Relaxed structures from a DFT study of La on Pt's site in free-standing monolayer 1T-PtSe2

They can include metastable forms and reference structures, such as a clean host or a free molecule. Learned potentials proposed many of the starting structures, and made any amorphous part.

A slab (LaPt24Se50, charge +2, net moment 1 μB), relaxed in r2SCAN+rVV10:
75
Lattice="18.4222 0 0 -9.2111 15.9541 0 0 0 19" pbc="T T F"
Se 2.178 1.26 7.932
Se 16.238 1.262 7.934
Se 9.21 13.45 7.93
Se 7.365 4.246 8.138
Se 11.061 4.246 8.138
Se 9.213 7.445 8.137
Se 9.211 1.048 8.156
Se 5.526 1.054 8.156
Se 12.895 1.054 8.154
Se 0.001 4.275 8.167
Se 3.681 4.263 8.156
Se 14.742 4.262 8.154
Se -1.832 7.459 8.201
Se 1.831 7.459 8.203
Se 5.516 7.451 8.16
Se 12.907 7.451 8.158
Se -3.676 10.647 8.2
Se -0.002 10.641 8.217
Se 3.673 10.645 8.202
Se 7.361 10.637 8.159
Se 11.061 10.639 8.159
Se -5.525 13.824 8.166
Se -1.845 13.816 8.199
Se 1.841 13.815 8.199
Se 5.521 13.82 8.167
La 0 0 9.499
Pt 3.672 0.002 9.501
Pt 7.366 0.001 9.501
Pt 11.056 -0.001 9.501
Pt 14.75 -0.001 9.499
Pt -1.841 3.196 9.497
Pt 1.846 3.203 9.499
Pt 5.523 3.188 9.472
Pt 9.213 3.186 9.463
Pt 12.903 3.186 9.472
Pt -3.682 6.382 9.501
Pt -0.001 6.387 9.531
Pt 3.683 6.383 9.501
Pt 7.369 6.376 9.462
Pt 11.057 6.376 9.463
Pt -1.846 9.579 9.539
Pt 1.842 9.578 9.54
Pt 5.528 9.571 9.501
Pt 9.211 9.567 9.471
Pt 12.893 9.572 9.501
Pt -3.692 12.769 9.53
Pt -0.002 12.768 9.539
Pt 3.688 12.767 9.53
Pt 7.365 12.752 9.503
Pt 11.052 12.758 9.503
Se 3.689 2.135 10.835
Se 7.369 2.14 10.804
Se 11.056 2.138 10.804
Se 14.736 2.131 10.835
Se -1.85 5.315 10.843
Se 1.849 5.318 10.843
Se 5.538 5.309 10.8
Se 9.212 5.314 10.785
Se 12.887 5.308 10.801
Se -3.697 8.503 10.843
Se 3.695 8.504 10.842
Se 7.38 8.496 10.799
Se 11.043 8.495 10.8
Se -5.532 11.692 10.847
Se 5.531 11.692 10.845
Se 9.21 11.68 10.834
Se -3.685 14.901 10.848
Se 0 14.906 10.846
Se 3.686 14.901 10.846
Se -0.002 8.509 10.864
Se -1.85 11.709 10.864
Se 1.846 11.709 10.864
Se 0.001 2.504 11.07
Se -7.029 14.693 11.066
Se 7.034 14.696 11.068

A slab (LaPt24Se50, net moment 1 μB), relaxed in r2SCAN+rVV10:
75
Lattice="18.4222 0 0 -9.2111 15.9541 0 0 0 19" pbc="T T F"
Se 2.159 1.246 7.931
Se 16.264 1.246 7.932
Se 9.211 13.463 7.932
Se 5.532 1.056 8.165
Se 9.211 1.062 8.159
Se 12.89 1.057 8.163
Se 0.001 4.269 8.178
Se 3.685 4.266 8.162
Se 7.371 4.254 8.153
Se 11.053 4.254 8.153
Se 14.738 4.266 8.161
Se 5.527 7.446 8.159
Se 9.212 7.444 8.153
Se 12.896 7.447 8.159
Se -1.838 7.452 8.191
Se 1.838 7.451 8.191
Se -3.679 10.64 8.193
Se 0 10.637 8.193
Se 3.679 10.639 8.193
Se 7.36 10.633 8.167
Se 11.063 10.635 8.168
Se -5.519 13.82 8.182
Se -1.842 13.821 8.192
Se 1.841 13.821 8.191
Se 5.519 13.819 8.181
La 0.001 0 9.501
Pt 3.7 0 9.501
Pt 7.37 0.001 9.5
Pt 11.052 0 9.499
Pt 14.723 0 9.499
Pt -1.852 3.211 9.496
Pt 1.855 3.214 9.497
Pt 5.528 3.192 9.48
Pt 9.212 3.191 9.48
Pt 12.896 3.191 9.479
Pt -3.685 6.385 9.499
Pt 0 6.386 9.518
Pt 3.686 6.385 9.499
Pt 7.37 6.38 9.48
Pt 11.053 6.38 9.48
Pt -5.526 9.57 9.501
Pt -1.842 9.575 9.519
Pt 1.841 9.574 9.519
Pt 5.526 9.57 9.5
Pt 9.211 9.569 9.481
Pt -7.359 12.743 9.504
Pt 7.357 12.741 9.503
Pt -3.684 12.763 9.521
Pt 0 12.763 9.519
Pt 3.683 12.763 9.52
Se 3.693 2.136 10.819
Se 7.37 2.134 10.808
Se 11.054 2.134 10.808
Se 14.731 2.134 10.818
Se -1.851 5.32 10.832
Se 1.852 5.322 10.833
Se 5.533 5.316 10.807
Se 9.212 5.317 10.806
Se 12.891 5.315 10.807
Se -3.685 8.508 10.84
Se 0 8.511 10.846
Se 3.685 8.508 10.84
Se 7.374 8.503 10.808
Se 11.049 8.503 10.809
Se -5.526 11.689 10.839
Se -1.841 11.701 10.847
Se 1.841 11.701 10.847
Se 5.526 11.689 10.838
Se 9.21 11.685 10.822
Se -3.678 14.898 10.836
Se 0.001 14.893 10.84
Se 3.68 14.899 10.834
Se 0 2.493 11.068
Se -7.052 14.708 11.069
Se 7.053 14.709 11.069

A slab (LaPt24Se50, charge +1, net moment 2 μB), relaxed in r2SCAN+rVV10:
75
Lattice="18.4222 0 0 -9.2111 15.9541 0 0 0 19" pbc="T T F"
Se 2.162 1.248 7.933
Se 16.26 1.249 7.933
Se 9.211 13.458 7.933
Se 7.366 4.253 8.149
Se 11.056 4.253 8.149
Se 9.211 7.449 8.148
Se 5.53 1.056 8.161
Se 9.211 1.057 8.159
Se 12.893 1.056 8.161
Se 0 4.264 8.17
Se 3.679 4.261 8.161
Se 14.743 4.261 8.161
Se 5.521 7.449 8.159
Se 12.901 7.449 8.159
Se -1.835 7.45 8.191
Se 1.834 7.45 8.191
Se -3.676 10.64 8.191
Se 0 10.636 8.198
Se 3.676 10.64 8.191
Se 7.361 10.638 8.161
Se 11.061 10.637 8.161
Se -5.518 13.822 8.17
Se -1.842 13.818 8.191
Se 1.842 13.818 8.191
Se 5.518 13.822 8.171
La 0 0 9.503
Pt 3.693 0 9.499
Pt 7.369 0 9.498
Pt 11.053 0 9.498
Pt 14.729 0 9.499
Pt -1.847 3.199 9.5
Pt 1.847 3.198 9.499
Pt 5.526 3.191 9.478
Pt 9.211 3.191 9.475
Pt 12.896 3.191 9.478
Pt -3.685 6.382 9.498
Pt 0 6.381 9.519
Pt 3.685 6.382 9.498
Pt 7.369 6.382 9.474
Pt 11.053 6.382 9.475
Pt -5.527 9.572 9.498
Pt -1.842 9.573 9.522
Pt 1.842 9.573 9.522
Pt 5.526 9.572 9.498
Pt 9.211 9.573 9.478
Pt -7.364 12.756 9.499
Pt -3.685 12.764 9.519
Pt 0 12.763 9.522
Pt 3.685 12.764 9.519
Pt 7.364 12.756 9.499
Se 3.693 2.132 10.827
Se 7.369 2.136 10.805
Se 11.053 2.137 10.805
Se 14.729 2.132 10.828
Se -1.851 5.318 10.836
Se 1.851 5.318 10.836
Se 5.535 5.314 10.805
Se 9.211 5.318 10.798
Se 12.887 5.314 10.806
Se -3.69 8.506 10.837
Se 0 8.506 10.848
Se 3.69 8.505 10.837
Se 7.376 8.504 10.805
Se 11.046 8.504 10.805
Se -5.531 11.693 10.836
Se -1.845 11.701 10.848
Se 1.845 11.701 10.848
Se 5.531 11.693 10.836
Se 9.211 11.69 10.827
Se -3.681 14.898 10.836
Se 0 14.897 10.837
Se 3.681 14.898 10.836
Se 0 2.5 11.067
Se -7.046 14.704 11.067
Se 7.046 14.704 11.067

A slab (LaPt24Se50, charge +1), relaxed in r2SCAN+rVV10:
75
Lattice="18.4222 0 0 -9.2111 15.9541 0 0 0 19" pbc="T T F"
Se 2.167 1.25 7.932
Se 16.258 1.25 7.932
Se 9.212 13.453 7.933
Se 7.367 4.253 8.146
Se 11.056 4.253 8.146
Se 9.211 7.448 8.146
Se 5.531 1.056 8.161
Se 9.211 1.057 8.158
Se 12.892 1.057 8.159
Se 0.001 4.265 8.17
Se 3.681 4.262 8.159
Se 14.742 4.262 8.159
Se 5.521 7.449 8.157
Se 12.901 7.449 8.158
Se -1.835 7.451 8.192
Se 1.834 7.451 8.192
Se -3.676 10.641 8.193
Se 0 10.637 8.2
Se 3.676 10.641 8.192
Se 7.361 10.636 8.16
Se 11.062 10.637 8.161
Se -5.518 13.822 8.173
Se -1.842 13.818 8.193
Se 1.842 13.818 8.193
Se 5.519 13.821 8.171
La 0.001 0 9.502
Pt 3.695 0 9.5
Pt 7.37 0 9.499
Pt 11.053 0 9.498
Pt 14.729 0 9.498
Pt -1.846 3.2 9.497
Pt 1.848 3.2 9.498
Pt 5.526 3.191 9.476
Pt 9.212 3.191 9.472
Pt 12.897 3.19 9.476
Pt -3.685 6.382 9.498
Pt 0 6.381 9.52
Pt 3.685 6.382 9.498
Pt 7.369 6.382 9.472
Pt 11.053 6.382 9.472
Pt -5.526 9.572 9.499
Pt -1.842 9.573 9.524
Pt 1.842 9.573 9.524
Pt 5.526 9.572 9.498
Pt 9.211 9.573 9.476
Pt -7.364 12.755 9.501
Pt -3.685 12.764 9.522
Pt 0 12.763 9.525
Pt 3.685 12.764 9.521
Pt 7.364 12.753 9.499
Se 3.693 2.133 10.826
Se 7.37 2.137 10.804
Se 11.053 2.137 10.804
Se 14.73 2.132 10.826
Se -1.851 5.319 10.836
Se 1.851 5.319 10.836
Se 5.535 5.314 10.804
Se 9.211 5.318 10.796
Se 12.887 5.314 10.804
Se -3.69 8.505 10.839
Se 0 8.506 10.85
Se 3.69 8.505 10.838
Se 7.376 8.503 10.804
Se 11.045 8.503 10.804
Se -5.53 11.692 10.839
Se 5.53 11.691 10.837
Se 9.211 11.688 10.827
Se -3.679 14.898 10.839
Se 0.001 14.897 10.839
Se 3.681 14.898 10.837
Se -1.844 11.701 10.851
Se 1.845 11.701 10.85
Se 0 2.503 11.066
Se -7.043 14.703 11.068
Se 7.044 14.703 11.067

A slab (LaPt24Se50, charge +1, net moment 2 μB), relaxed in HSE06:
75
Lattice="18.4601 0 0 -9.23 15.9869 0 0 0 19" pbc="T T F"
Se 2.179 1.26 7.951
Se 16.284 1.26 7.951
Se 9.232 13.476 7.95
Se 5.543 1.063 8.183
Se 9.231 1.06 8.186
Se 12.92 1.062 8.183
Se 0.001 4.279 8.196
Se 3.69 4.272 8.183
Se 7.383 4.264 8.171
Se 11.08 4.264 8.17
Se 14.773 4.272 8.182
Se -1.836 7.47 8.219
Se 1.839 7.47 8.219
Se 5.532 7.467 8.185
Se 9.231 7.466 8.17
Se 12.93 7.467 8.184
Se -3.681 10.665 8.22
Se 0.002 10.661 8.229
Se 3.684 10.665 8.22
Se 7.378 10.661 8.183
Se 11.084 10.661 8.183
Se -1.843 13.848 8.22
Se 1.846 13.848 8.22
Se -5.525 13.852 8.197
Se 5.528 13.852 8.197
La 0.001 0.003 9.497
Pt 3.709 0.003 9.501
Pt 7.386 0.003 9.503
Pt 11.077 0.003 9.503
Pt 14.754 0.003 9.501
Pt -1.853 3.214 9.501
Pt 1.855 3.214 9.501
Pt 5.541 3.201 9.479
Pt 9.231 3.201 9.475
Pt 12.922 3.201 9.478
Pt -3.691 6.398 9.502
Pt 0.001 6.399 9.525
Pt 3.694 6.398 9.502
Pt 7.386 6.397 9.475
Pt 11.077 6.397 9.475
Pt -5.537 9.595 9.502
Pt -1.844 9.595 9.53
Pt 1.847 9.595 9.53
Pt 5.539 9.595 9.502
Pt 9.231 9.594 9.478
Pt -7.375 12.779 9.501
Pt -3.69 12.792 9.526
Pt 0.001 12.792 9.531
Pt 3.693 12.792 9.526
Pt 7.378 12.779 9.501
Se 3.704 2.14 10.806
Se 7.386 2.145 10.786
Se 11.077 2.145 10.786
Se 14.759 2.141 10.806
Se -1.851 5.331 10.82
Se 1.854 5.331 10.821
Se 5.549 5.327 10.785
Se 9.232 5.332 10.776
Se 12.914 5.327 10.785
Se -3.698 8.525 10.82
Se 0.001 8.526 10.834
Se 3.701 8.525 10.82
Se 7.394 8.523 10.785
Se 11.069 8.523 10.785
Se -5.541 11.721 10.821
Se -1.847 11.728 10.835
Se 1.85 11.728 10.835
Se 5.544 11.721 10.821
Se 9.231 11.714 10.806
Se -3.689 14.93 10.821
Se 0.001 14.932 10.821
Se 3.692 14.93 10.821
Se 0.001 2.514 11.05
Se -7.054 14.734 11.05
Se 7.057 14.734 11.05

A slab (LaPt24Se50, charge +1), relaxed in HSE06:
75
Lattice="18.4601 0 0 -9.23 15.9869 0 0 0 19" pbc="T T F"
Se 2.171 1.257 7.944
Se 9.226 13.477 7.948
Se 16.282 1.257 7.959
Se 5.542 1.059 8.175
Se 9.231 1.058 8.177
Se 12.921 1.061 8.178
Se -0.002 4.276 8.195
Se 3.687 4.27 8.176
Se 7.383 4.262 8.162
Se 11.08 4.261 8.164
Se 14.77 4.267 8.178
Se -1.837 7.466 8.214
Se 1.838 7.467 8.214
Se 5.532 7.465 8.177
Se 9.231 7.463 8.163
Se 12.93 7.465 8.178
Se -3.683 10.662 8.211
Se 0 10.658 8.223
Se 3.683 10.663 8.216
Se 7.377 10.66 8.178
Se 11.083 10.658 8.177
Se -5.528 13.849 8.186
Se -1.845 13.846 8.211
Se 1.846 13.844 8.215
Se 5.527 13.85 8.199
Pt 3.709 0.001 9.49
Pt 7.384 0.001 9.493
Pt 11.075 -0.001 9.497
Pt 14.75 -0.001 9.506
Pt -1.855 3.215 9.503
Pt 1.853 3.21 9.496
Pt 5.539 3.198 9.469
Pt 9.231 3.198 9.467
Pt 12.921 3.198 9.475
Pt -3.692 6.396 9.497
Pt 0 6.397 9.522
Pt 3.692 6.395 9.496
Pt 7.385 6.394 9.467
Pt 11.076 6.394 9.467
Pt -5.538 9.591 9.495
Pt -1.846 9.593 9.523
Pt 1.845 9.593 9.525
Pt 5.538 9.593 9.498
Pt 9.23 9.591 9.472
Pt -7.375 12.773 9.493
Pt -3.692 12.789 9.517
Pt -0.001 12.789 9.524
Pt 3.69 12.788 9.524
Pt 7.376 12.778 9.501
La -9.228 15.983 9.505
Se 3.704 2.137 10.797
Se 7.385 2.142 10.776
Se 11.074 2.141 10.78
Se 14.756 2.139 10.808
Se -1.854 5.332 10.817
Se 1.853 5.329 10.817
Se 5.548 5.324 10.777
Se 9.231 5.328 10.768
Se 12.913 5.326 10.78
Se -3.7 8.523 10.813
Se -0.001 8.525 10.829
Se 3.698 8.522 10.815
Se 7.393 8.52 10.779
Se 11.067 8.52 10.778
Se -5.54 11.72 10.814
Se -1.85 11.726 10.827
Se 1.846 11.725 10.83
Se 5.542 11.717 10.819
Se 9.232 11.711 10.801
Se -3.69 14.925 10.814
Se -0.002 14.929 10.813
Se 3.685 14.928 10.818
Se -7.047 14.728 11.042
Se 0.002 2.516 11.051
Se 7.053 14.729 11.056

A slab (LaPt24Se50, net moment 1 μB), relaxed in HSE06:
75
Lattice="18.4601 0 0 -9.23 15.9869 0 0 0 19" pbc="T T F"
Se 2.176 1.257 7.951
Se 16.296 1.257 7.951
Se 9.234 13.482 7.95
Se 5.545 1.063 8.176
Se 9.233 1.063 8.181
Se 12.925 1.059 8.189
Se -0.004 4.286 8.199
Se 3.697 4.275 8.174
Se 7.383 4.261 8.173
Se 11.072 4.261 8.172
Se 14.762 4.281 8.18
Se -1.84 7.471 8.214
Se 1.844 7.472 8.212
Se 5.539 7.464 8.182
Se 9.227 7.456 8.173
Se 12.921 7.461 8.179
Se 11.087 10.647 8.187
Se -3.683 10.66 8.215
Se 0.005 10.662 8.216
Se 3.692 10.665 8.216
Se 7.378 10.66 8.194
Se -5.527 13.841 8.201
Se -1.841 13.848 8.211
Se 1.853 13.851 8.213
Se 5.538 13.851 8.206
Pt 7.385 -0.001 9.496
Pt 11.079 0.003 9.5
Pt 14.756 0.005 9.505
Pt -1.866 3.239 9.495
Pt 1.855 3.221 9.489
Pt 5.536 3.196 9.477
Pt 9.228 3.197 9.479
Pt 12.92 3.201 9.478
Pt -3.694 6.403 9.498
Pt 0.001 6.404 9.518
Pt 3.692 6.398 9.497
Pt 7.383 6.391 9.48
Pt 11.074 6.392 9.478
Pt -5.533 9.586 9.5
Pt -1.841 9.597 9.521
Pt 1.85 9.597 9.52
Pt 5.541 9.59 9.503
Pt 9.232 9.584 9.481
Pt -7.361 12.75 9.503
Pt -3.686 12.787 9.519
Pt 0.005 12.792 9.519
Pt 3.697 12.792 9.523
Pt 7.378 12.767 9.51
La -9.226 15.985 9.5
Pt -5.523 15.984 9.492
Se 3.695 2.136 10.793
Se 7.381 2.136 10.785
Se 11.074 2.14 10.787
Se 14.76 2.148 10.796
Se -1.855 5.342 10.811
Se 1.854 5.328 10.805
Se 5.541 5.323 10.785
Se 9.229 5.326 10.783
Se 12.916 5.328 10.782
Se -3.688 8.528 10.819
Se 0.005 8.532 10.826
Se 3.694 8.524 10.818
Se 7.39 8.517 10.788
Se 11.073 8.518 10.784
Se -5.529 11.708 10.817
Se -1.839 11.728 10.826
Se 1.849 11.728 10.826
Se 5.536 11.714 10.826
Se 9.237 11.703 10.8
Se -3.691 14.929 10.808
Se 0 14.926 10.816
Se 3.688 14.927 10.822
Se -0.002 2.505 11.047
Se -7.058 14.731 11.05
Se 7.06 14.733 11.047

A slab (LaPt24Se50, charge -1), relaxed in r2SCAN+rVV10:
75
Lattice="18.4222 0 0 -9.2111 15.9541 0 0 0 19" pbc="T T F"
Se 2.152 1.242 7.93
Se 16.271 1.242 7.925
Se 9.211 13.468 7.93
Se 5.535 1.058 8.164
Se 9.21 1.069 8.152
Se 12.886 1.059 8.159
Se 0.001 4.265 8.183
Se 3.687 4.265 8.162
Se 7.373 4.256 8.154
Se 11.048 4.257 8.153
Se 14.736 4.265 8.159
Se -1.84 7.447 8.182
Se 1.841 7.448 8.183
Se 5.533 7.442 8.152
Se 9.212 7.44 8.153
Se 12.89 7.443 8.152
Se -3.682 10.637 8.183
Se 0 10.636 8.177
Se 3.682 10.635 8.182
Se 7.361 10.628 8.161
Se 11.062 10.631 8.163
Se -5.518 13.822 8.187
Se -1.842 13.824 8.184
Se 1.841 13.824 8.182
Se 5.518 13.819 8.182
Pt 3.717 0 9.5
Pt 7.372 0 9.495
Pt 11.05 0 9.492
Pt 14.705 0 9.494
Pt -1.858 3.218 9.494
Pt 1.859 3.22 9.497
Pt 5.53 3.192 9.479
Pt 9.211 3.192 9.482
Pt 12.893 3.192 9.476
Pt -3.686 6.384 9.493
Pt 0 6.385 9.51
Pt 3.687 6.385 9.494
Pt 7.371 6.38 9.482
Pt 11.052 6.38 9.482
Pt -5.525 9.57 9.495
Pt -1.841 9.573 9.505
Pt 1.841 9.573 9.505
Pt 5.525 9.569 9.494
Pt 9.211 9.569 9.478
Pt -7.353 12.734 9.5
Pt 7.351 12.733 9.497
Pt -3.682 12.761 9.513
Pt 0 12.762 9.505
Pt 3.681 12.761 9.51
La -9.212 15.952 9.508
Se 3.695 2.135 10.811
Se 7.371 2.129 10.806
Se 11.052 2.129 10.804
Se 14.728 2.132 10.805
Se -1.851 5.326 10.827
Se 1.851 5.327 10.829
Se 5.53 5.318 10.806
Se 9.212 5.317 10.81
Se 12.894 5.317 10.804
Se -3.679 8.511 10.834
Se 0 8.514 10.834
Se 3.679 8.512 10.835
Se 7.371 8.506 10.805
Se 11.052 8.506 10.805
Se -5.524 11.688 10.831
Se -1.837 11.696 10.835
Se 1.837 11.697 10.834
Se 5.523 11.687 10.828
Se 9.21 11.685 10.811
Se -3.673 14.894 10.831
Se 0.001 14.885 10.834
Se 3.673 14.894 10.826
Se -0.001 2.496 11.07
Se -7.05 14.705 11.075
Se 7.048 14.706 11.071

A slab (LaPt24Se50, charge -1), relaxed in HSE06:
75
Lattice="18.4601 0 0 -9.23 15.9869 0 0 0 19" pbc="T T F"
Se 9.23 13.486 7.949
Se 2.164 1.249 7.951
Se 16.296 1.25 7.955
Se 5.551 1.063 8.181
Se 9.23 1.071 8.174
Se 12.909 1.063 8.183
Se -0.001 4.278 8.21
Se 3.696 4.277 8.181
Se 7.389 4.266 8.17
Se 11.071 4.266 8.171
Se 14.764 4.277 8.183
Se -1.843 7.464 8.209
Se 1.843 7.464 8.208
Se 5.542 7.458 8.174
Se 9.23 7.454 8.17
Se 12.918 7.458 8.174
Se 7.374 10.648 8.181
Se 11.086 10.647 8.181
Se -3.687 10.658 8.208
Se 0 10.658 8.205
Se 3.687 10.659 8.208
Se -5.524 13.847 8.207
Se 5.525 13.848 8.209
Se -1.844 13.851 8.208
Se 1.844 13.851 8.208
Pt 3.732 -0.001 9.497
Pt 7.389 0 9.494
Pt 11.071 0 9.495
Pt 14.727 0 9.5
Pt -1.866 3.233 9.5
Pt 1.866 3.232 9.497
Pt 5.542 3.2 9.475
Pt 9.23 3.199 9.478
Pt 12.917 3.2 9.477
Pt -3.695 6.399 9.496
Pt 0 6.4 9.516
Pt 3.695 6.399 9.495
Pt 7.385 6.394 9.478
Pt 11.074 6.394 9.479
Pt -5.535 9.588 9.495
Pt -1.844 9.593 9.512
Pt 1.845 9.593 9.512
Pt 5.536 9.588 9.495
Pt 9.23 9.587 9.475
Pt -7.364 12.754 9.497
Pt -3.687 12.787 9.515
Pt 0 12.788 9.511
Pt 3.687 12.787 9.516
Pt 7.364 12.755 9.498
La -9.228 15.982 9.509
Se 3.706 2.14 10.785
Se 7.386 2.136 10.782
Se 11.073 2.136 10.783
Se 14.753 2.14 10.787
Se -1.856 5.342 10.812
Se 1.857 5.341 10.81
Se 5.543 5.329 10.782
Se 9.23 5.329 10.785
Se 12.917 5.329 10.783
Se -3.688 8.529 10.816
Se 0 8.533 10.82
Se 3.688 8.529 10.816
Se 7.387 8.522 10.782
Se 11.073 8.522 10.782
Se -5.533 11.709 10.81
Se -1.84 11.721 10.819
Se 1.84 11.72 10.82
Se 5.533 11.709 10.81
Se 9.231 11.707 10.785
Se -3.676 14.924 10.81
Se -0.001 14.917 10.815
Se 3.675 14.924 10.812
Se 0.001 2.507 11.049
Se -7.056 14.731 11.05
Se 7.057 14.732 11.051

A slab (LaPt24Se50, charge -2, net moment 1 μB), relaxed in r2SCAN+rVV10:
75
Lattice="18.4222 0 0 -9.2111 15.9541 0 0 0 19" pbc="T T F"
Se 2.154 1.241 7.919
Se 16.259 1.245 7.928
Se 9.211 13.468 7.926
Se 3.676 4.271 8.15
Se 5.515 7.457 8.142
Se 5.542 1.047 8.157
Se 9.215 1.065 8.166
Se 12.885 1.054 8.18
Se 0.002 4.269 8.182
Se 7.373 4.253 8.151
Se 11.047 4.26 8.17
Se 14.742 4.27 8.171
Se 9.217 7.438 8.158
Se 12.887 7.44 8.163
Se -1.839 7.453 8.178
Se 1.846 7.452 8.187
Se -3.685 10.639 8.187
Se -0.008 10.632 8.166
Se 3.68 10.62 8.183
Se 7.357 10.632 8.165
Se 11.071 10.63 8.161
Se -5.513 13.818 8.184
Se -1.844 13.827 8.192
Se 1.833 13.822 8.185
Se 5.514 13.82 8.195
Pt 3.718 0 9.494
Pt 7.372 0.003 9.502
La 18.412 0.008 9.496
Pt -1.857 3.223 9.503
Pt 1.859 3.218 9.492
Pt 5.532 3.191 9.473
Pt 9.205 3.201 9.491
Pt 12.899 3.194 9.488
Pt -3.679 6.385 9.503
Pt -0.009 6.382 9.515
Pt 3.692 6.381 9.49
Pt 7.378 6.373 9.482
Pt 11.048 6.382 9.494
Pt -5.527 9.57 9.502
Pt -1.839 9.573 9.508
Pt 1.836 9.579 9.509
Pt 5.525 9.57 9.496
Pt 9.216 9.568 9.479
Pt -7.352 12.734 9.497
Pt 7.353 12.736 9.501
Pt -3.683 12.761 9.518
Pt 0.003 12.758 9.511
Pt 3.68 12.767 9.521
Pt 1.842 15.942 9.508
Pt 5.494 15.95 9.509
Se 3.696 2.136 10.8
Se 7.375 2.129 10.814
Se 11.057 2.132 10.812
Se 14.725 2.134 10.824
Se -1.862 5.318 10.845
Se 1.858 5.323 10.822
Se 5.533 5.319 10.798
Se 9.232 5.314 10.84
Se 12.892 5.314 10.82
Se -3.675 8.517 10.844
Se -0.003 8.515 10.834
Se 3.686 8.506 10.833
Se 7.371 8.508 10.801
Se 11.053 8.509 10.819
Se -5.529 11.687 10.836
Se -1.836 11.693 10.839
Se 1.839 11.7 10.839
Se 5.535 11.679 10.837
Se 9.212 11.685 10.809
Se -3.676 14.897 10.831
Se -0.004 14.887 10.849
Se 3.676 14.914 10.856
Se 0.008 2.49 11.074
Se -7.061 14.714 11.066
Se 7.062 14.706 11.081

A slab (LaPt24Se50, charge +1, net moment 2 μB), relaxed in rev-vdW-DF2:
75
Lattice="18.5935 0 0 -9.2967 16.1024 0 0 0 19" pbc="T T F"
Se 2.178 1.257 7.926
Se 16.416 1.258 7.927
Se 9.297 13.588 7.927
Se 7.434 4.292 8.148
Se 11.16 4.292 8.148
Se 9.297 7.519 8.148
Se 5.576 1.066 8.159
Se 9.297 1.066 8.16
Se 13.018 1.066 8.159
Se 0 4.301 8.168
Se 3.711 4.295 8.159
Se 14.883 4.296 8.159
Se -1.851 7.518 8.19
Se 1.851 7.518 8.19
Se 5.571 7.518 8.159
Se 13.022 7.519 8.16
Se -3.711 10.74 8.19
Se 0 10.735 8.198
Se 3.711 10.74 8.19
Se 7.432 10.742 8.159
Se 11.162 10.741 8.159
Se -1.86 13.946 8.19
Se 1.86 13.947 8.19
Se -5.572 13.952 8.168
Se 5.572 13.952 8.168
La 0 0 9.503
Pt 3.721 0 9.499
Pt 7.435 0 9.498
Pt 11.159 0 9.498
Pt 14.873 0 9.499
Pt -1.86 3.222 9.5
Pt 1.86 3.222 9.499
Pt 5.575 3.219 9.478
Pt 9.297 3.22 9.475
Pt 13.018 3.219 9.478
Pt -3.717 6.439 9.498
Pt 0 6.438 9.519
Pt 3.717 6.438 9.498
Pt 7.437 6.441 9.475
Pt 11.156 6.441 9.475
Pt -5.579 9.664 9.498
Pt -1.86 9.661 9.522
Pt 1.86 9.661 9.522
Pt 5.579 9.664 9.498
Pt 9.297 9.665 9.478
Pt -7.436 12.88 9.499
Pt -3.721 12.884 9.519
Pt 0 12.882 9.522
Pt 3.721 12.884 9.519
Pt 7.436 12.88 9.499
Se 3.725 2.15 10.83
Se 7.436 2.156 10.806
Se 11.157 2.156 10.806
Se 14.868 2.151 10.831
Se -1.865 5.362 10.839
Se 1.865 5.362 10.838
Se 5.586 5.362 10.806
Se 9.297 5.368 10.799
Se 13.008 5.362 10.806
Se -3.726 8.584 10.837
Se 0 8.584 10.849
Se 3.726 8.584 10.837
Se 7.445 8.584 10.806
Se 11.148 8.584 10.806
Se -5.586 11.807 10.838
Se -1.863 11.81 10.849
Se 1.863 11.81 10.849
Se 5.586 11.806 10.838
Se 9.297 11.801 10.83
Se -3.721 15.037 10.838
Se 0 15.037 10.837
Se 3.721 15.037 10.839
Se 0 2.518 11.073
Se -7.117 14.844 11.073
Se 7.117 14.844 11.074

A slab (LaPt24Se50, net moment 1 μB), relaxed in rev-vdW-DF2:
75
Lattice="18.5935 0 0 -9.2967 16.1024 0 0 0 19" pbc="T T F"
Se 2.173 1.255 7.926
Se 16.421 1.255 7.927
Se 9.297 13.593 7.926
Se 5.578 1.067 8.164
Se 9.296 1.071 8.16
Se 13.014 1.067 8.161
Se 0.001 4.303 8.177
Se 3.714 4.299 8.163
Se 7.438 4.294 8.155
Se 11.157 4.294 8.155
Se 14.88 4.298 8.162
Se -1.854 7.518 8.189
Se 1.854 7.517 8.19
Se 5.576 7.515 8.16
Se 9.297 7.514 8.154
Se 13.017 7.516 8.16
Se -3.714 10.738 8.19
Se 0 10.735 8.19
Se 3.714 10.738 8.19
Se 7.431 10.736 8.162
Se 11.162 10.738 8.163
Se -1.86 13.95 8.19
Se 1.859 13.95 8.189
Se -5.572 13.952 8.177
Se 5.571 13.95 8.176
La 0.001 0 9.5
Pt 3.732 0 9.501
Pt 7.436 0 9.5
Pt 11.157 0 9.499
Pt 14.862 -0.001 9.499
Pt -1.865 3.232 9.499
Pt 1.868 3.235 9.5
Pt 5.578 3.22 9.482
Pt 9.297 3.221 9.483
Pt 13.017 3.22 9.482
Pt -3.718 6.44 9.499
Pt 0 6.441 9.518
Pt 3.718 6.44 9.5
Pt 7.438 6.441 9.482
Pt 11.156 6.44 9.483
Pt -5.579 9.662 9.5
Pt -1.859 9.662 9.516
Pt 1.859 9.662 9.516
Pt 5.578 9.662 9.499
Pt 9.297 9.662 9.481
Pt -7.431 12.87 9.5
Pt -3.72 12.882 9.518
Pt 0 12.882 9.516
Pt 3.719 12.882 9.517
Pt 7.429 12.867 9.499
Se 3.726 2.152 10.823
Se 7.438 2.153 10.81
Se 11.157 2.152 10.81
Se 14.869 2.15 10.823
Se -1.865 5.365 10.836
Se 1.865 5.366 10.837
Se 5.583 5.365 10.81
Se 9.297 5.367 10.809
Se 13.011 5.364 10.81
Se -3.721 8.587 10.839
Se -0.001 8.588 10.845
Se 3.72 8.587 10.839
Se 7.442 8.585 10.809
Se 11.151 8.585 10.81
Se -5.583 11.804 10.838
Se -1.86 11.809 10.845
Se 1.859 11.809 10.845
Se 5.582 11.804 10.837
Se 9.296 11.799 10.823
Se -3.717 15.035 10.838
Se 0 15.031 10.839
Se 3.719 15.036 10.836
Se 0 2.51 11.074
Se -7.123 14.846 11.073
Se 7.124 14.847 11.073
